Relaxed structures from a DFT study of SiH(NMe2)3 adsorbed on fluorinated α-Al2O3(0001), with 15.3 bridging F per nm²

They can include metastable forms and reference structures, such as a clean host or a free molecule. Learned potentials proposed many of the starting structures, and made any amorphous part.

The free adsorbate (C6H19N3Si), relaxed in r2SCAN+rVV10:
29
C6H19N3Si
Si -0.465 -0.486 -0.14
H -1.544 -1.483 -0.391
C 0.431 -1.199 -2.633
N 0.77 -0.801 -1.283
C 2.15 -0.391 -1.143
H 0.563 -0.377 -3.351
H -0.609 -1.525 -2.683
H 1.063 -2.032 -2.965
H 2.345 -0.068 -0.12
H 2.4 0.44 -1.819
H 2.832 -1.218 -1.379
C 1.116 -1.719 1.775
N 0.288 -0.59 1.401
C -0.156 0.18 2.543
H 1.407 -2.285 0.89
H 0.592 -2.401 2.46
H 2.031 -1.385 2.282
H -0.732 -0.429 3.254
H -0.785 1.009 2.219
H 0.701 0.596 3.089
C -0.494 2.257 -0.393
N -1.252 1.029 -0.31
C -2.66 1.233 -0.058
H 0.552 2.042 -0.62
H -0.522 2.833 0.545
H -0.884 2.906 -1.187
H -3.113 1.849 -0.845
H -3.183 0.276 -0.037
H -2.845 1.741 0.901

A slab (Al42C6F42H19N3O42Si), relaxed in r2SCAN+rVV10 with the first 28 atoms held:
155
Lattice="12.5758 0 0 -6.2879 10.891 0 0 0 27" pbc="T T F"
F 10.91 0.639 5
F 1.387 1.123 5.001
F 3.873 1.349 5.001
F 6.419 2.195 5.001
F 9.472 2.679 5
F -0.618 2.905 5
F 1.928 3.751 5
F 4.981 4.235 5
F 7.466 4.461 5
F -2.563 5.307 5
F 0.489 5.791 5
F 2.975 6.017 5
F 5.521 6.863 5
F -4.002 7.347 5
F -1.516 7.573 5
F 1.03 8.419 5.001
F 4.082 8.903 5
F 6.568 9.129 5
F -3.462 9.975 5
F -0.409 10.459 5
F 2.077 10.684 5
Al 5.391 1.038 5.824
Al 0.899 2.593 5.824
Al 8.984 4.149 5.824
Al 4.492 5.705 5.824
Al 0.001 7.261 5.824
Al -4.49 8.817 5.824
Al 3.594 10.373 5.824
Al 2.696 0.519 6.153
Al 10.78 2.075 6.152
Al 6.289 3.631 6.153
Al 1.797 5.186 6.152
Al -2.694 6.742 6.152
Al 5.391 8.298 6.152
Al 0.899 9.854 6.152
O 4.28 0.076 7.066
O 6.778 0.556 7.066
O 9.605 0.924 7.066
O -0.212 1.632 7.066
O 2.287 2.112 7.066
O 5.114 2.48 7.066
O 7.873 3.188 7.066
O 10.371 3.668 7.066
O 0.622 4.036 7.066
O 3.382 4.744 7.066
O 5.88 5.224 7.066
O 8.707 5.591 7.066
O -1.11 6.299 7.066
O 1.389 6.779 7.066
O 4.215 7.148 7.066
O 6.975 7.856 7.066
O -3.103 8.335 7.065
O -0.276 8.703 7.065
O 2.483 9.412 7.066
O 4.982 9.891 7.066
O -4.768 10.259 7.066
Al 0.001 0 7.881
Al 8.085 1.556 7.881
Al 3.594 3.112 7.88
Al -0.897 4.668 7.881
Al 7.187 6.224 7.881
Al 2.696 7.779 7.881
Al -1.796 9.335 7.88
Al 5.391 1.038 8.425
Al 0.899 2.594 8.425
Al 8.983 4.149 8.425
Al 4.493 5.705 8.426
Al 0.001 7.261 8.425
Al -4.491 8.817 8.425
Al 3.594 10.372 8.426
O 8.362 0.113 9.242
O 11.188 0.482 9.241
O 1.112 0.962 9.241
O 3.871 1.669 9.24
O 6.697 2.039 9.242
O 9.197 2.517 9.242
O -0.621 3.225 9.242
O 2.206 3.595 9.241
O 4.707 4.073 9.242
O 7.464 4.78 9.242
O -2.285 5.149 9.242
O 0.214 5.629 9.242
O 2.972 6.337 9.242
O 5.799 6.706 9.243
O 8.299 7.184 9.241
O -1.519 7.891 9.24
O 1.307 8.262 9.242
O 3.807 8.741 9.243
O 6.565 9.448 9.242
O -3.184 9.818 9.24
O -0.684 10.296 9.241
Al 2.695 0.52 10.162
Al 10.779 2.075 10.161
Al 6.289 3.631 10.164
Al 1.798 5.187 10.162
Al -2.694 6.741 10.161
Al 5.39 8.299 10.164
Al 0.898 9.854 10.162
Al 0 0.001 10.476
Al 8.085 1.556 10.476
Al 3.595 3.113 10.475
Al -0.897 4.667 10.477
Al 7.187 6.224 10.477
Al 2.695 7.78 10.477
Al -1.797 9.335 10.473
F 7.055 0.402 11.308
F 9.599 1.243 11.31
F -0.488 1.47 11.308
F 2.566 1.958 11.306
F 5.109 2.799 11.311
F 7.599 3.024 11.312
F -1.926 3.513 11.311
F 0.619 4.352 11.311
F 3.111 4.584 11.307
F 6.159 5.069 11.312
F 8.702 5.91 11.311
F -1.383 6.136 11.31
F 1.666 6.624 11.31
F 4.21 7.467 11.312
F 6.702 7.693 11.312
F -2.826 8.178 11.305
F -0.283 9.022 11.311
F 2.208 9.248 11.312
F 5.262 9.737 11.313
F -4.773 10.58 11.309
F -2.282 10.804 11.305
H 1.023 2.027 13.326
H 4.85 1.108 13.426
H -4.354 9.125 13.488
H 2.971 3.433 13.69
H -2.626 9.456 13.685
H -0.307 10.658 13.686
C 5.578 0.693 14.123
H 0.87 0.494 14.199
H 6.416 1.4 14.209
C -3.508 9.055 14.188
C 1.186 1.534 14.29
H -3.329 7.989 14.382
N 2.587 1.605 14.658
C 3.078 2.97 14.678
H 0.53 2.028 15.025
H 4.133 2.992 14.954
N 4.964 0.457 15.41
H 2.526 3.602 15.391
N -3.745 9.775 15.419
H 6.761 9.348 15.616
Si 3.276 0.411 15.693
H -0.045 9.773 16.03
C -4.869 9.277 16.176
H -4.726 8.221 16.44
C -0.416 10.752 16.368
H 6.744 0.507 16.532
H 3.066 0.659 17.149
H -4.983 9.843 17.102
H -0.914 10.609 17.328

A slab (Al42C6F42H19N3O42Si), relaxed in r2SCAN+rVV10 with the first 28 atoms held:
155
Lattice="12.5758 0 0 -6.2879 10.891 0 0 0 27" pbc="T T F"
F 10.91 0.639 5
F 1.387 1.123 5.001
F 3.873 1.349 5.001
F 6.419 2.195 5.001
F 9.472 2.679 5
F -0.618 2.905 5
F 1.928 3.751 5
F 4.981 4.235 5
F 7.466 4.461 5
F -2.563 5.307 5
F 0.489 5.791 5
F 2.975 6.017 5
F 5.521 6.863 5
F -4.002 7.347 5
F -1.516 7.573 5
F 1.03 8.419 5.001
F 4.082 8.903 5
F 6.568 9.129 5
F -3.462 9.975 5
F -0.409 10.459 5
F 2.077 10.684 5
Al 5.391 1.038 5.824
Al 0.899 2.593 5.824
Al 8.984 4.149 5.824
Al 4.492 5.705 5.824
Al 0.001 7.261 5.824
Al -4.49 8.817 5.824
Al 3.594 10.373 5.824
Al 2.696 0.519 6.153
Al 10.78 2.075 6.152
Al 6.289 3.631 6.152
Al 1.797 5.186 6.151
Al -2.694 6.742 6.152
Al 5.391 8.299 6.152
Al 0.899 9.854 6.152
O 4.28 0.076 7.066
O 6.779 0.556 7.065
O 9.605 0.924 7.066
O -0.212 1.632 7.066
O 2.287 2.112 7.065
O 5.114 2.48 7.065
O 7.873 3.188 7.065
O 10.372 3.668 7.065
O 0.622 4.036 7.064
O 3.381 4.744 7.064
O 5.88 5.224 7.065
O 8.707 5.592 7.065
O -1.11 6.3 7.065
O 1.389 6.78 7.065
O 4.215 7.148 7.065
O 6.975 7.856 7.065
O -3.103 8.336 7.066
O -0.276 8.704 7.066
O 2.483 9.412 7.065
O 4.982 9.892 7.065
O -4.767 10.259 7.066
Al 0.001 0 7.881
Al 8.085 1.556 7.88
Al 3.594 3.112 7.88
Al -0.897 4.668 7.878
Al 7.187 6.224 7.88
Al 2.696 7.78 7.879
Al -1.796 9.336 7.881
Al 5.39 1.038 8.425
Al 0.899 2.593 8.425
Al 8.984 4.149 8.425
Al 4.493 5.706 8.424
Al 0 7.262 8.425
Al -4.49 8.817 8.425
Al 3.594 10.374 8.425
O 8.362 0.113 9.242
O 11.189 0.483 9.242
O 1.112 0.961 9.241
O 3.869 1.668 9.24
O 6.699 2.038 9.238
O 9.198 2.518 9.241
O -0.622 3.225 9.239
O 2.207 3.594 9.239
O 4.706 4.073 9.238
O 7.464 4.781 9.24
O -2.285 5.151 9.241
O 0.214 5.629 9.237
O 2.972 6.337 9.238
O 5.8 6.706 9.24
O 8.299 7.185 9.242
O -1.52 7.893 9.242
O 1.307 8.263 9.24
O 3.807 8.742 9.239
O 6.566 9.448 9.241
O -3.184 9.818 9.242
O -0.684 10.297 9.242
Al 2.695 0.519 10.162
Al 10.781 2.076 10.163
Al 6.29 3.63 10.157
Al 1.8 5.187 10.156
Al -2.694 6.743 10.163
Al 5.391 8.299 10.159
Al 0.899 9.855 10.163
Al 0.001 0 10.476
Al 8.086 1.557 10.476
Al 3.594 3.111 10.475
Al -0.897 4.669 10.472
Al 7.186 6.223 10.476
Al 2.694 7.781 10.473
Al -1.796 9.336 10.477
F 7.056 0.403 11.311
F 9.601 1.244 11.311
F -0.484 1.469 11.311
F 2.562 1.958 11.309
F 5.115 2.789 11.295
F 7.6 3.026 11.309
F -1.922 3.514 11.312
F 0.621 4.352 11.298
F 3.112 4.582 11.304
F 6.156 5.067 11.31
F 8.701 5.91 11.31
F -1.381 6.137 11.309
F 1.664 6.624 11.305
F 4.211 7.465 11.301
F 6.7 7.691 11.311
F -2.824 8.181 11.311
F -0.281 9.023 11.311
F 2.21 9.248 11.311
F 5.26 9.736 11.31
F -4.773 10.579 11.311
F -2.282 10.805 11.312
H 0.581 3.075 13.383
H 3.142 6.025 13.415
H 0.261 5.558 13.583
H 4.042 2.063 13.673
H 4.569 3.758 13.667
H 4.848 6.4 13.708
C 3.827 6.518 14.104
H 3.605 7.595 14.105
C 4.562 2.839 14.257
H 5.604 2.513 14.377
C 0.976 3.081 14.404
H 1.717 2.284 14.48
C 0.633 5.459 14.61
N 1.58 4.364 14.714
H 1.109 6.4 14.888
H 0.143 2.838 15.081
H -0.24 5.312 15.263
N 3.693 5.958 15.429
N 3.935 3.072 15.538
Si 2.944 4.455 15.765
H 3.388 1.063 15.95
H 5.665 6.378 16.087
C 3.927 1.913 16.399
C 4.617 6.539 16.381
H 4.459 7.621 16.465
H 4.95 1.574 16.609
H 2.635 4.445 17.223
H 3.449 2.151 17.35
H 4.474 6.099 17.369

A slab (Al42C6F42H19N3O42Si), relaxed in r2SCAN+rVV10 with the first 28 atoms held:
155
Lattice="12.5758 0 0 -6.2879 10.891 0 0 0 27" pbc="T T F"
F 10.91 0.639 5
F 1.387 1.123 5.001
F 3.873 1.349 5.001
F 6.419 2.195 5.001
F 9.472 2.679 5
F -0.618 2.905 5
F 1.928 3.751 5
F 4.981 4.235 5
F 7.466 4.461 5
F -2.563 5.307 5
F 0.489 5.791 5
F 2.975 6.017 5
F 5.521 6.863 5
F -4.002 7.347 5
F -1.516 7.573 5
F 1.03 8.419 5.001
F 4.082 8.903 5
F 6.568 9.129 5
F -3.462 9.975 5
F -0.409 10.459 5
F 2.077 10.684 5
Al 5.391 1.038 5.824
Al 0.899 2.593 5.824
Al 8.984 4.149 5.824
Al 4.492 5.705 5.824
Al 0.001 7.261 5.824
Al -4.49 8.817 5.824
Al 3.594 10.373 5.824
Al 2.696 0.518 6.152
Al 10.78 2.074 6.152
Al 6.289 3.631 6.152
Al 1.797 5.186 6.152
Al -2.694 6.742 6.152
Al 5.39 8.298 6.151
Al 0.899 9.854 6.152
O 4.28 0.076 7.065
O 6.778 0.556 7.065
O 9.605 0.924 7.065
O -0.212 1.632 7.065
O 2.287 2.112 7.065
O 5.114 2.48 7.065
O 7.873 3.188 7.064
O 10.371 3.668 7.065
O 0.622 4.035 7.065
O 3.381 4.744 7.065
O 5.88 5.223 7.064
O 8.707 5.591 7.065
O -1.11 6.3 7.066
O 1.389 6.779 7.066
O 4.215 7.147 7.065
O 6.975 7.855 7.064
O -3.102 8.335 7.065
O -0.276 8.703 7.066
O 2.483 9.411 7.065
O 4.981 9.891 7.065
O -4.767 10.259 7.065
Al 0.001 -0.001 7.88
Al 8.085 1.556 7.878
Al 3.594 3.111 7.879
Al -0.897 4.668 7.88
Al 7.187 6.223 7.878
Al 2.696 7.779 7.88
Al -1.795 9.335 7.88
Al 5.391 1.036 8.424
Al 0.899 2.593 8.424
Al 8.983 4.149 8.424
Al 4.492 5.704 8.424
Al 0.001 7.26 8.425
Al -4.49 8.816 8.424
Al 3.593 10.372 8.424
O 8.36 0.112 9.237
O 11.189 0.482 9.238
O 1.113 0.961 9.239
O 3.87 1.668 9.238
O 6.697 2.038 9.239
O 9.196 2.517 9.237
O -0.622 3.224 9.239
O 2.206 3.594 9.24
O 4.706 4.072 9.24
O 7.463 4.779 9.239
O -2.286 5.149 9.24
O 0.214 5.628 9.241
O 2.972 6.335 9.24
O 5.799 6.705 9.236
O 8.3 7.182 9.237
O -1.519 7.891 9.241
O 1.308 8.261 9.241
O 3.807 8.739 9.238
O 6.565 9.448 9.238
O -3.183 9.817 9.239
O -0.683 10.295 9.24
Al 2.696 0.517 10.156
Al 10.779 2.073 10.158
Al 6.289 3.63 10.162
Al 1.797 5.186 10.162
Al -2.694 6.742 10.162
Al 5.391 8.297 10.155
Al 0.9 9.853 10.162
Al 0.001 0.001 10.476
Al 8.083 1.555 10.471
Al 3.595 3.112 10.473
Al -0.899 4.666 10.475
Al 7.188 6.221 10.471
Al 2.696 7.778 10.475
Al -1.795 9.334 10.475
F 7.057 0.4 11.309
F 9.599 1.235 11.297
F -0.488 1.468 11.307
F 2.564 1.956 11.305
F 5.109 2.797 11.308
F 7.601 3.023 11.308
F -1.928 3.51 11.309
F 0.617 4.352 11.31
F 3.108 4.579 11.309
F 6.158 5.069 11.308
F 8.701 5.909 11.309
F -1.384 6.134 11.309
F 1.667 6.624 11.309
F 4.213 7.465 11.307
F 6.706 7.694 11.296
F -2.826 8.181 11.309
F -0.28 9.021 11.309
F 2.213 9.248 11.309
F 5.256 9.735 11.303
F -4.77 10.575 11.306
F -2.279 10.805 11.306
H 1.029 2.296 13.37
H 6.909 9.275 13.47
H 2.692 0.476 13.607
H 4.443 10.569 13.607
H 10.118 1.33 13.779
H 5.683 8.031 13.785
H 7.378 7.729 14.197
C 6.597 8.503 14.174
C 10.181 0.348 14.272
C 0.686 2.079 14.387
H -0.377 2.315 14.443
H 2.868 10.853 14.364
C 2.318 0.325 14.625
N 0.913 0.683 14.715
H -3.828 10.168 14.891
H 1.224 2.757 15.068
H 2.94 0.935 15.298
N 6.396 9.072 15.488
N 10.829 0.434 15.561
Si 6.138 10.741 15.787
H 10.088 2.344 16.108
H 5.02 7.616 16.186
C 10.147 1.311 16.485
C 5.973 8.09 16.464
H 6.722 7.294 16.564
H 9.119 0.971 16.664
H 0.1 0.052 17.243
H 10.668 1.331 17.443
H 5.845 8.556 17.442

A slab (Al42C6F42H19N3O42Si), relaxed in r2SCAN+rVV10 with the first 28 atoms held:
155
Lattice="12.5758 0 0 -6.2879 10.891 0 0 0 27" pbc="T T F"
F 10.91 0.639 5
F 1.387 1.123 5.001
F 3.873 1.349 5.001
F 6.419 2.195 5.001
F 9.472 2.679 5
F -0.618 2.905 5
F 1.928 3.751 5
F 4.981 4.235 5
F 7.466 4.461 5
F -2.563 5.307 5
F 0.489 5.791 5
F 2.975 6.017 5
F 5.521 6.863 5
F -4.002 7.347 5
F -1.516 7.573 5
F 1.03 8.419 5.001
F 4.082 8.903 5
F 6.568 9.129 5
F -3.462 9.975 5
F -0.409 10.459 5
F 2.077 10.684 5
Al 5.391 1.038 5.824
Al 0.899 2.593 5.824
Al 8.984 4.149 5.824
Al 4.492 5.705 5.824
Al 0.001 7.261 5.824
Al -4.49 8.817 5.824
Al 3.594 10.373 5.824
Al 2.696 0.519 6.153
Al 10.78 2.075 6.152
Al 6.289 3.631 6.153
Al 1.797 5.186 6.152
Al -2.694 6.742 6.152
Al 5.39 8.298 6.152
Al 0.899 9.854 6.153
O 4.28 0.076 7.067
O 6.778 0.556 7.066
O 9.605 0.924 7.066
O -0.212 1.632 7.066
O 2.287 2.112 7.066
O 5.114 2.48 7.067
O 7.873 3.188 7.066
O 10.371 3.668 7.065
O 0.623 4.036 7.066
O 3.382 4.744 7.066
O 5.88 5.224 7.066
O 8.706 5.592 7.066
O -1.11 6.3 7.066
O 1.389 6.779 7.067
O 4.215 7.147 7.066
O 6.975 7.856 7.066
O -3.103 8.336 7.066
O -0.276 8.704 7.066
O 2.483 9.411 7.067
O 4.981 9.891 7.066
O -4.768 10.259 7.067
Al 0 0 7.881
Al 8.085 1.556 7.881
Al 3.594 3.112 7.881
Al -0.897 4.668 7.881
Al 7.187 6.224 7.882
Al 2.696 7.779 7.882
Al -1.796 9.335 7.881
Al 5.391 1.037 8.426
Al 0.9 2.594 8.425
Al 8.983 4.15 8.425
Al 4.493 5.705 8.426
Al 0.001 7.261 8.426
Al -4.491 8.818 8.426
Al 3.593 10.372 8.426
O 8.361 0.112 9.242
O 11.188 0.483 9.239
O 1.113 0.962 9.241
O 3.871 1.669 9.242
O 6.697 2.038 9.243
O 9.196 2.517 9.24
O -0.621 3.226 9.238
O 2.207 3.594 9.241
O 4.707 4.073 9.242
O 7.464 4.781 9.243
O -2.285 5.151 9.239
O 0.215 5.629 9.242
O 2.972 6.336 9.242
O 5.799 6.706 9.243
O 8.298 7.185 9.242
O -1.52 7.893 9.241
O 1.307 8.261 9.243
O 3.807 8.741 9.243
O 6.565 9.448 9.242
O -3.184 9.818 9.242
O -0.684 10.297 9.243
Al 2.696 0.519 10.162
Al 10.779 2.077 10.156
Al 6.29 3.631 10.164
Al 1.798 5.185 10.161
Al -2.694 6.743 10.16
Al 5.39 8.299 10.164
Al 0.899 9.854 10.164
Al 0.001 0.002 10.476
Al 8.085 1.555 10.476
Al 3.596 3.112 10.476
Al -0.896 4.668 10.476
Al 7.187 6.224 10.477
Al 2.695 7.779 10.478
Al -1.796 9.336 10.477
F 7.058 0.401 11.313
F 9.601 1.24 11.306
F -0.487 1.474 11.302
F 2.565 1.959 11.31
F 5.109 2.799 11.312
F 7.602 3.024 11.312
F -1.929 3.515 11.303
F 0.62 4.348 11.306
F 3.111 4.582 11.309
F 6.16 5.069 11.313
F 8.703 5.91 11.311
F -1.382 6.14 11.304
F 1.667 6.622 11.313
F 4.21 7.467 11.313
F 6.701 7.693 11.312
F -2.826 8.181 11.31
F -0.282 9.021 11.312
F 2.209 9.247 11.312
F 5.26 9.739 11.312
F -4.772 10.578 11.308
F -2.282 10.804 11.312
H 0.898 1.919 13.485
H -0.114 5.747 13.496
H 0.306 0.263 13.738
H 10.682 1.833 13.701
H 9.485 3.137 13.654
H 2.029 4.664 13.766
H 1.946 0.699 14.238
C 0.914 1.073 14.172
C 9.901 2.332 14.279
H -1.544 5.098 14.318
C -0.482 5.321 14.436
H 9.098 1.605 14.458
N 0.258 4.115 14.758
C 1.692 4.341 14.758
H 2.222 3.424 15.018
H -0.377 6.102 15.205
N 0.418 1.472 15.469
N 10.44 2.831 15.525
H 1.99 5.121 15.476
Si -0.443 2.918 15.783
H 9.051 4.404 15.84
H 5.981 10.464 16.072
C 9.465 3.516 16.342
C 0.362 0.376 16.414
H 8.623 2.855 16.583
H -4.931 10.829 16.564
H -0.316 3.195 17.243
H 9.919 3.839 17.28
H 0 0.727 17.382
